Relaxed structures: P41212 SiO2(101) on R-3m CdCl2(0001)

2 cells of SiO2(101) on 7 of CdCl2(0001), with [11-1] along [41-50]; the film is strained by +4.0% and +2.5% in the plane and +0.7% along its normal. The learned potential PET-MAD placed the film on the substrate, for up to three pairs of terminations. DFT then relaxed up to 6 Å on each side of the interface, with the rest of the substrate held and the rest of the film rigid, and the same atoms of each slab alone.

The interface (28 Cd, 56 Cl, 80 O and 40 Si atoms), relaxed in r2SCAN+rVV10:
204
Lattice="-1.9201 9.977 0 -7.6803 -6.6513 0 0 0 56" pbc="T T F"
Cl -7.683 -2.219 6.844
Cl -3.843 -2.219 6.844
Cl -5.763 1.107 6.844
Cl -1.923 1.107 6.844
Cl -7.683 4.432 6.844
Cl -3.843 4.432 6.844
Cl -1.923 7.758 6.844
Cd -5.762 -3.326 8.287
Cd -7.682 -0.001 8.287
Cd -3.842 -0.001 8.287
Cd -0.002 -0.001 8.287
Cd -5.762 3.325 8.287
Cd -1.922 3.325 8.287
Cd -3.842 6.65 8.287
Cl -7.683 -4.435 9.723
Cl -5.763 -1.109 9.723
Cl -1.923 -1.109 9.723
Cl -7.683 2.217 9.723
Cl -3.843 2.217 9.723
Cl -5.763 5.542 9.723
Cl -1.923 5.542 9.723
Cl -5.76 -3.326 12.685
Cl -7.68 0 12.685
Cl -3.84 0 12.685
Cl 0 0 12.685
Cl -5.76 3.326 12.685
Cl -1.92 3.326 12.685
Cl -3.84 6.651 12.685
Cd -7.68 -4.434 14.124
Cd -5.76 -1.109 14.124
Cd -1.92 -1.109 14.124
Cd -7.68 2.217 14.124
Cd -3.84 2.217 14.124
Cd -5.76 5.543 14.124
Cd -1.92 5.543 14.124
Cl -7.68 -2.217 15.564
Cl -3.84 -2.217 15.564
Cl -5.76 1.109 15.564
Cl -1.92 1.109 15.564
Cl -7.68 4.434 15.564
Cl -3.84 4.434 15.564
Cl -1.92 7.76 15.564
Cl -7.68 -4.434 18.477
Cl -5.76 -1.109 18.477
Cl -1.92 -1.109 18.477
Cl -7.68 2.217 18.477
Cl -3.84 2.217 18.477
Cl -5.76 5.543 18.477
Cl -1.92 5.543 18.477
Cd -7.68 -2.217 19.916
Cd -3.84 -2.217 19.916
Cd -5.76 1.109 19.916
Cd -1.92 1.109 19.916
Cd -7.68 4.434 19.916
Cd -3.84 4.434 19.916
Cd -1.92 7.76 19.916
Cl -5.76 -3.326 21.356
Cl -7.68 0 21.356
Cl -3.84 0 21.356
Cl 0 0 21.356
Cl -5.76 3.326 21.356
Cl -1.92 3.326 21.356
Cl -3.84 6.651 21.356
Cl -1.746 1.171 24.015
Cl -1.963 7.746 24.246
Cl -6.107 1.092 24.258
Cl -7.53 4.783 24.511
Cl -3.385 4.225 24.676
Cl -3.948 -2.189 24.833
Cd -3.804 0.257 24.954
Cd -9.485 3.349 25.335
Cl -7.587 -2.247 25.626
Cd -5.593 3.293 25.727
Cd -3.843 6.569 25.731
Cd -7.788 0.236 26.181
Cd -5.909 -3.908 26.854
Cd -2.035 3.397 26.919
Cl -4.107 1.555 27.059
Cl -7.604 2.588 27.161
Cl -5.382 5.277 27.32
Cl -0.588 1.333 27.373
Cl -2.214 6.848 27.544
Cl -6.739 -0.499 28.642
O -2.866 4.133 28.633
Cl -2.874 -1.398 28.764
O -5.952 -3.575 28.863
Si -2.595 3.777 30.147
Si -5.608 -4.32 30.21
O -8.041 4.1 30.243
O -2.843 2.174 30.403
O -1.039 4.069 30.539
O -2.408 9.138 30.517
Si -2.007 -1.334 30.629
Si -6.643 0.341 30.559
O -5.142 0.875 30.624
O -5.941 5.594 30.559
O -7.687 1.529 30.783
Si -8.607 2.848 31.058
O -3.562 4.608 31.17
Si -3.685 1.137 31.276
O -3.989 7.202 31.323
O -6.338 -3.502 31.42
O -2.892 -0.267 31.449
O -6.936 -0.904 31.528
Si -4.665 5.729 31.517
Si -7.526 -2.436 31.596
O -8.652 3.214 32.638
O -3.919 1.734 32.747
O -8.105 -2.699 33.073
O -5.125 5.589 33.066
Si -3.816 1.181 34.248
Si -8.614 2.837 34.21
O -4.588 -0.239 34.337
O -1.714 8.078 34.339
Si -8.167 -2.249 34.603
Si -5.287 6.065 34.603
O -4.602 -2.878 34.75
O -2.264 1.01 34.66
O -7.064 2.673 34.66
O -1.722 5.436 34.75
O -6.811 -1.493 35.062
O -3.931 6.821 35.062
O -7.38 -5.998 35.152
Si -5.201 -1.448 35.21
O -4.5 2.316 35.152
Si -2.321 6.867 35.21
O -0.759 3.075 35.494
O -5.559 4.737 35.494
Si -1.022 1.475 35.586
Si -5.822 3.138 35.586
O -4.82 -1.15 36.746
O -1.94 7.164 36.746
O -1.36 1.082 37.111
O -6.16 2.744 37.111
Si -4.799 -1.669 38.271
Si -1.919 6.645 38.271
O -5.58 -3.09 38.362
O -2.7 5.225 38.362
Si -1.474 1.55 38.648
Si -6.275 3.213 38.648
O -3.252 -1.842 38.704
O -8.052 -0.179 38.704
O -2.71 2.584 38.794
O -7.51 4.247 38.794
O -7.799 -4.345 39.106
O -4.919 3.969 39.106
O -5.488 -0.536 39.197
O -2.607 7.778 39.197
Si -6.189 -4.3 39.254
Si -3.309 4.015 39.254
O -1.747 0.223 39.539
O -6.547 1.885 39.539
Si -2.01 -1.377 39.63
Si -6.81 0.286 39.63
O -5.808 -4.002 40.79
O -2.928 4.312 40.79
O -2.348 -1.77 41.155
O -7.148 -0.108 41.155
Si -5.787 -4.521 42.315
Si -2.907 3.793 42.315
O -3.688 2.373 42.407
O -8.489 4.035 42.407
Si -2.462 -1.302 42.692
Si -7.263 0.361 42.692
O -1.36 3.62 42.749
O -6.16 5.283 42.749
O -3.698 -0.268 42.838
O -8.498 1.395 42.838
O -6.476 -3.388 43.241
O -1.107 -0.546 43.151
O -5.907 1.117 43.151
O -3.595 4.926 43.241
Si -4.297 1.162 43.298
Si -9.097 2.825 43.298
O -7.533 -0.961 43.594
O -4.653 7.353 43.594
Si -7.797 -2.56 43.659
Si -4.917 5.754 43.659
O -3.942 1.431 44.834
O -8.742 3.094 44.834
O -8.102 -2.874 45.221
O -5.222 5.44 45.221
Si -3.586 1.215 46.384
Si -8.386 2.878 46.384
O -2.002 1.216 46.536
O -6.802 2.879 46.536
O -4.166 -0.355 46.72
O -8.966 1.307 46.72
Si -7.984 -2.498 46.769
Si -5.104 5.816 46.769
O -6.582 -1.606 46.972
Si -5.014 -1.625 46.958
O -3.701 6.708 46.972
Si -2.134 6.689 46.958
O -4.348 -3.031 47.103
O -1.468 5.283 47.103
O -7.247 -6.069 47.285
O -4.367 2.245 47.285
O -8.108 -3.705 47.759
Si -0.938 1.329 47.828
Si -5.738 2.992 47.828
O -5.228 4.609 47.759
O -1.536 0.816 49.146
O -6.337 2.479 49.146

The strained slab of P41212 SiO2(101) alone (80 O and 40 Si atoms), relaxed in r2SCAN+rVV10:
120
Lattice="-1.9201 9.977 0 -7.6803 -6.6513 0 0 0 33.6" pbc="T T F"
O -5.743 -3.529 6.822
O -2.836 4.772 6.799
Si -5.582 -4.452 8.022
O -3.353 2.284 8.006
O -8.156 3.946 8.008
Si -2.694 3.861 8.01
O -5.977 5.122 8.546
O -5.531 0.924 8.633
O -1.177 3.451 8.554
O -2.648 9.233 8.636
Si -2.147 -1.365 8.76
O -3.311 -0.325 8.791
Si -6.946 0.294 8.761
O -8.111 1.335 8.791
O -7.14 -1.208 9.035
Si -3.944 1.21 8.973
Si -8.742 2.869 8.974
O -4.268 7.111 9.03
O -6.338 -3.797 9.391
Si -7.591 -2.809 9.407
O -3.461 4.525 9.367
Si -4.714 5.51 9.404
O -3.855 1.582 10.536
O -8.654 3.242 10.536
O -8.043 -2.681 10.954
O -5.157 5.63 10.953
Si -3.806 1.18 12.098
Si -8.606 2.842 12.099
O -4.588 -0.237 12.195
O -1.709 8.077 12.196
Si -8.159 -2.249 12.475
O -2.256 1.01 12.532
O -7.056 2.673 12.532
Si -5.279 6.066 12.475
O -4.594 -2.878 12.622
O -1.714 5.436 12.622
O -6.804 -1.493 12.934
O -3.924 6.821 12.934
O -7.372 -5.997 13.024
O -4.492 2.317 13.024
Si -5.193 -1.447 13.082
Si -2.313 6.867 13.082
O -0.751 3.075 13.366
O -5.551 4.738 13.366
Si -1.014 1.475 13.457
Si -5.814 3.138 13.457
O -4.812 -1.15 14.618
O -1.932 7.164 14.618
O -1.352 1.082 14.983
O -6.152 2.745 14.983
Si -4.792 -1.669 16.143
Si -1.911 6.645 16.143
O -5.573 -3.089 16.234
O -2.693 5.225 16.234
Si -1.467 1.551 16.519
Si -6.267 3.213 16.519
O -3.244 -1.842 16.576
O -8.044 -0.179 16.576
O -2.702 2.584 16.666
O -7.502 4.247 16.666
O -7.792 -4.345 16.978
O -4.912 3.969 16.978
Si -6.181 -4.299 17.126
O -5.48 -0.535 17.068
Si -3.301 4.015 17.126
O -2.6 7.779 17.068
O -1.739 0.223 17.41
O -6.539 1.886 17.41
Si -2.002 -1.377 17.502
Si -6.803 0.286 17.502
O -5.801 -4.002 18.662
O -2.92 4.312 18.662
O -2.34 -1.77 19.027
O -7.14 -0.107 19.027
Si -5.78 -4.521 20.187
Si -2.9 3.793 20.187
O -3.681 2.373 20.278
O -8.481 4.036 20.278
Si -2.455 -1.301 20.564
Si -7.255 0.361 20.564
O -1.352 3.62 20.62
O -6.152 5.283 20.62
O -3.69 -0.268 20.71
O -8.49 1.395 20.71
O -1.099 -0.546 21.022
O -5.899 1.117 21.022
O -6.468 -3.388 21.113
O -3.588 4.927 21.113
Si -4.289 1.163 21.17
Si -9.089 2.826 21.17
Si -7.79 -2.56 21.531
O -7.525 -0.96 21.466
Si -4.91 5.754 21.531
O -4.645 7.354 21.466
O -3.934 1.431 22.706
O -8.735 3.094 22.706
O -8.094 -2.874 23.093
O -5.214 5.44 23.093
Si -3.578 1.216 24.255
Si -8.378 2.879 24.255
O -1.994 1.216 24.408
O -6.794 2.879 24.408
Si -7.976 -2.498 24.641
O -4.158 -0.355 24.591
O -8.958 1.308 24.591
Si -5.096 5.816 24.641
O -6.574 -1.606 24.844
Si -5.006 -1.625 24.829
O -3.694 6.708 24.844
Si -2.126 6.689 24.829
O -4.34 -3.031 24.975
O -1.46 5.283 24.975
O -7.239 -6.069 25.156
O -4.359 2.245 25.156
O -8.1 -3.705 25.631
O -5.22 4.609 25.631
Si -0.93 1.329 25.7
Si -5.73 2.992 25.7
O -1.529 0.817 27.018
O -6.329 2.479 27.018
